Relaxed surfaces of Mn5Zn2Si (I4/mmm)

Miller indices refer to the conventional cell with roughly a = 3.8 Å, c = 14.2 Å. A slab's termination, or an adsorbate's site, needn't be the most stable one. Unless it was free, the lattice is the bulk crystal's, which may come from another functional.

A (114) slab (20 Mn, 4 Si and 8 Zn atoms, net moment 32.4 μB), relaxed in RPBE:
32
Lattice="5.3738 0 0 2.6869 8.9617 0 0 0 20.8527" pbc="T T F"
Zn 2.687 4.519 7.019
Mn 1.374 2.157 7.105
Mn 4 2.157 7.105
Zn 5.374 4.49 7.06
Si 5.374 8.954 7.131
Mn 5.374 0.025 7.276
Mn 4.048 6.831 7.31
Mn 6.7 6.831 7.31
Mn 1.351 0.518 9.326
Mn 4.023 0.518 9.326
Zn 5.374 2.84 9.324
Zn 2.687 2.859 9.339
Mn 4.029 5.158 9.359
Mn 6.719 5.158 9.359
Si 2.687 7.339 9.427
Mn 5.374 7.371 9.386
Si 5.374 5.751 11.426
Zn 2.687 1.269 11.514
Zn 5.374 1.288 11.529
Mn 1.351 3.611 11.526
Mn 4.023 3.611 11.526
Mn 2.687 5.719 11.466
Mn 4.032 7.932 11.494
Mn 6.716 7.932 11.494
Mn 4.013 6.259 13.543
Mn 6.735 6.259 13.543
Mn 5.374 4.103 13.576
Mn 1.374 1.971 13.748
Mn 4 1.971 13.748
Si 2.687 4.135 13.722
Zn 2.687 8.6 13.792
Zn 5.374 8.571 13.834

A (114) slab with H added as an adsorbate (1 H, 40 Mn, 8 Si and 16 Zn atoms, net moment 64.8 μB), relaxed in RPBE with the first 32 atoms held:
65
Lattice="2.6869 8.9617 0 -10.7477 0 0 0 0 20.8527" pbc="T T F"
Zn -8.061 4.519 5.769
Zn -5.374 4.49 5.81
Zn -2.687 4.519 5.769
Zn 0 4.49 5.81
Mn -9.374 2.157 5.855
Mn -6.748 2.157 5.855
Mn -4 2.157 5.855
Mn -1.374 2.157 5.855
Si -5.374 8.954 5.881
Si 0 8.954 5.881
Mn -5.374 0.025 6.026
Mn 0 0.025 6.026
Mn -6.7 6.831 6.06
Mn -4.048 6.831 6.06
Mn -1.326 6.831 6.06
Mn 1.326 6.831 6.06
Mn -9.397 0.518 8.076
Mn -6.725 0.518 8.076
Mn -4.023 0.518 8.076
Mn -1.351 0.518 8.076
Zn -5.374 2.84 8.074
Zn 0 2.84 8.074
Zn -8.061 2.859 8.089
Zn -2.687 2.859 8.089
Mn -6.719 5.158 8.109
Mn -4.029 5.158 8.109
Mn -1.345 5.158 8.109
Mn 1.345 5.158 8.109
Mn -5.374 7.371 8.136
Mn 0 7.371 8.136
Si -8.061 7.339 8.177
Si -2.687 7.339 8.177
Mn -8.058 5.729 10.226
Si -5.374 5.748 10.177
Mn -2.691 5.728 10.226
Si 0 5.753 10.173
Mn -6.715 7.93 10.248
Mn -4.032 7.928 10.246
Mn -1.342 7.93 10.239
Mn 1.341 7.932 10.241
Zn -8.061 1.267 10.262
Zn -5.374 1.283 10.279
Zn -2.687 1.267 10.266
Zn 0 1.287 10.282
Mn -9.396 3.609 10.262
Mn -6.717 3.607 10.285
Mn -4.031 3.606 10.286
Mn -1.351 3.609 10.263
Mn 0 4.108 12.304
Mn -6.719 6.263 12.305
Mn -4.029 6.263 12.305
Mn -1.35 6.271 12.305
Mn 1.348 6.27 12.305
Si -8.075 4.14 12.429
Mn -5.375 4.112 12.403
Si -2.673 4.14 12.43
Mn -9.377 1.971 12.505
Mn -6.748 1.976 12.499
Mn -4.002 1.975 12.502
Mn -1.37 1.97 12.508
Zn -8.06 8.591 12.536
Zn -2.688 8.594 12.534
Zn -5.372 8.585 12.559
Zn -0.002 8.581 12.574
H -5.374 5.766 13.408

A (114) slab with N added as an adsorbate (40 Mn, 1 N, 8 Si and 16 Zn atoms, net moment 64.1 μB), relaxed in RPBE with the first 32 atoms held:
65
Lattice="2.6869 8.9617 0 -10.7477 0 0 0 0 20.8527" pbc="T T F"
Zn -8.061 4.519 5.769
Zn -5.374 4.49 5.81
Zn -2.687 4.519 5.769
Zn 0 4.49 5.81
Mn -9.374 2.157 5.855
Mn -6.748 2.157 5.855
Mn -4 2.157 5.855
Mn -1.374 2.157 5.855
Si -5.374 8.954 5.881
Si 0 8.954 5.881
Mn -5.374 0.025 6.026
Mn 0 0.025 6.026
Mn -6.7 6.831 6.06
Mn -4.048 6.831 6.06
Mn -1.326 6.831 6.06
Mn 1.326 6.831 6.06
Mn -9.397 0.518 8.076
Mn -6.725 0.518 8.076
Mn -4.023 0.518 8.076
Mn -1.351 0.518 8.076
Zn -5.374 2.84 8.074
Zn 0 2.84 8.074
Zn -8.061 2.859 8.089
Zn -2.687 2.859 8.089
Mn -6.719 5.158 8.109
Mn -4.029 5.158 8.109
Mn -1.345 5.158 8.109
Mn 1.345 5.158 8.109
Mn -5.374 7.371 8.136
Mn 0 7.371 8.136
Si -8.061 7.339 8.177
Si -2.687 7.339 8.177
Mn -8.059 5.723 10.216
Si -5.375 5.741 10.203
Mn -2.691 5.735 10.217
Si 0 5.748 10.168
Mn -6.718 7.924 10.237
Mn -4.038 7.932 10.24
Mn -1.334 7.936 10.24
Mn 1.341 7.928 10.238
Zn -8.061 1.266 10.271
Zn -5.374 1.292 10.291
Zn -2.687 1.272 10.27
Zn 0 1.285 10.279
Mn -9.402 3.603 10.259
Mn -6.719 3.605 10.292
Mn -4.028 3.609 10.29
Mn -1.347 3.61 10.259
Mn 0.002 4.092 12.305
Mn -6.743 6.27 12.318
Mn -4.011 6.258 12.323
Mn -1.337 6.261 12.285
Mn 1.341 6.273 12.283
Si -8.101 4.14 12.409
Si -2.647 4.137 12.407
Mn -5.376 4.16 12.385
Mn -9.388 1.961 12.506
Mn -6.774 2.005 12.501
Mn -3.979 2.01 12.5
Mn -1.358 1.964 12.505
Zn -8.065 8.602 12.533
Zn -2.684 8.579 12.495
Zn -5.369 8.599 12.58
Zn -0.006 8.603 12.582
N -5.377 2.67 13.449

A (114) slab with N added as an adsorbate (40 Mn, 1 N, 8 Si and 16 Zn atoms, net moment 63.4 μB), relaxed in RPBE with the first 32 atoms held:
65
Lattice="2.6869 8.9617 0 -10.7477 0 0 0 0 20.8527" pbc="T T F"
Zn -8.061 4.519 5.769
Zn -5.374 4.49 5.81
Zn -2.687 4.519 5.769
Zn 0 4.49 5.81
Mn -9.374 2.157 5.855
Mn -6.748 2.157 5.855
Mn -4 2.157 5.855
Mn -1.374 2.157 5.855
Si -5.374 8.954 5.881
Si 0 8.954 5.881
Mn -5.374 0.025 6.026
Mn 0 0.025 6.026
Mn -6.7 6.831 6.06
Mn -4.048 6.831 6.06
Mn -1.326 6.831 6.06
Mn 1.326 6.831 6.06
Mn -9.397 0.518 8.076
Mn -6.725 0.518 8.076
Mn -4.023 0.518 8.076
Mn -1.351 0.518 8.076
Zn -5.374 2.84 8.074
Zn 0 2.84 8.074
Zn -8.061 2.859 8.089
Zn -2.687 2.859 8.089
Mn -6.719 5.158 8.109
Mn -4.029 5.158 8.109
Mn -1.345 5.158 8.109
Mn 1.345 5.158 8.109
Mn -5.374 7.371 8.136
Mn 0 7.371 8.136
Si -8.061 7.339 8.177
Si -2.687 7.339 8.177
Mn -8.069 5.715 10.201
Mn -2.68 5.714 10.201
Si -5.374 5.752 10.197
Si -0.001 5.754 10.176
Mn -1.342 7.931 10.238
Mn 1.342 7.933 10.24
Zn -8.057 1.268 10.25
Zn -5.375 1.275 10.278
Zn -2.691 1.27 10.264
Zn 0.001 1.282 10.278
Mn -9.404 3.606 10.26
Mn -6.701 3.613 10.306
Mn -4.048 3.612 10.309
Mn -1.342 3.605 10.261
Mn -6.72 7.916 10.264
Mn -4.03 7.913 10.261
Mn -0.002 4.129 12.313
Mn -6.722 6.258 12.294
Mn -4.02 6.258 12.297
Mn -1.378 6.282 12.296
Mn 1.377 6.283 12.294
Si -8.072 4.139 12.394
Si -2.675 4.13 12.396
Mn -9.383 1.986 12.487
Mn -6.737 1.973 12.508
Mn -4.009 1.955 12.514
Mn -1.366 1.969 12.495
Mn -5.372 4.094 12.493
Zn -8.051 8.585 12.548
Zn -5.377 8.626 12.529
Zn -2.698 8.579 12.548
Zn 0.003 8.574 12.572
N -5.372 5.756 13.371

A (114) slab (40 Mn, 8 Si and 16 Zn atoms, net moment 65.2 μB), relaxed in RPBE with the first 32 atoms held:
64
Lattice="2.6869 8.9617 0 -10.7477 0 0 0 0 20.8527" pbc="T T F"
Zn -8.061 4.519 5.769
Zn -5.374 4.49 5.81
Zn -2.687 4.519 5.769
Zn 0 4.49 5.81
Mn -9.374 2.157 5.855
Mn -6.748 2.157 5.855
Mn -4 2.157 5.855
Mn -1.374 2.157 5.855
Si -5.374 8.954 5.881
Si 0 8.954 5.881
Mn -5.374 0.025 6.026
Mn 0 0.025 6.026
Mn -6.7 6.831 6.06
Mn -4.048 6.831 6.06
Mn -1.326 6.831 6.06
Mn 1.326 6.831 6.06
Mn -9.397 0.518 8.076
Mn -6.725 0.518 8.076
Mn -4.023 0.518 8.076
Mn -1.351 0.518 8.076
Zn -5.374 2.84 8.074
Zn 0 2.84 8.074
Zn -8.061 2.859 8.089
Zn -2.687 2.859 8.089
Mn -6.719 5.158 8.109
Mn -4.029 5.158 8.109
Mn -1.345 5.158 8.109
Mn 1.345 5.158 8.109
Mn -5.374 7.371 8.136
Mn 0 7.371 8.136
Si -8.061 7.339 8.177
Si -2.687 7.339 8.177
Mn -8.061 5.72 10.219
Mn -2.688 5.72 10.219
Si -5.374 5.751 10.178
Si 0 5.751 10.177
Mn -6.717 7.93 10.243
Mn -4.031 7.93 10.244
Mn -1.343 7.931 10.243
Mn 1.342 7.93 10.244
Zn -8.061 1.265 10.267
Zn -5.374 1.287 10.284
Zn -2.687 1.265 10.267
Zn 0 1.287 10.284
Mn -9.396 3.608 10.273
Mn -6.726 3.609 10.273
Mn -4.022 3.609 10.274
Mn -1.352 3.609 10.273
Mn -5.374 4.1 12.324
Mn 0 4.1 12.324
Mn -6.734 6.259 12.301
Mn -4.014 6.259 12.302
Mn -1.361 6.259 12.299
Mn 1.36 6.259 12.3
Mn -9.375 1.967 12.508
Mn -6.747 1.967 12.507
Mn -4.001 1.967 12.508
Mn -1.373 1.966 12.508
Si -8.061 4.131 12.465
Si -2.687 4.131 12.466
Zn -8.061 8.596 12.545
Zn -2.687 8.597 12.545
Zn -5.374 8.569 12.58
Zn 0 8.568 12.58
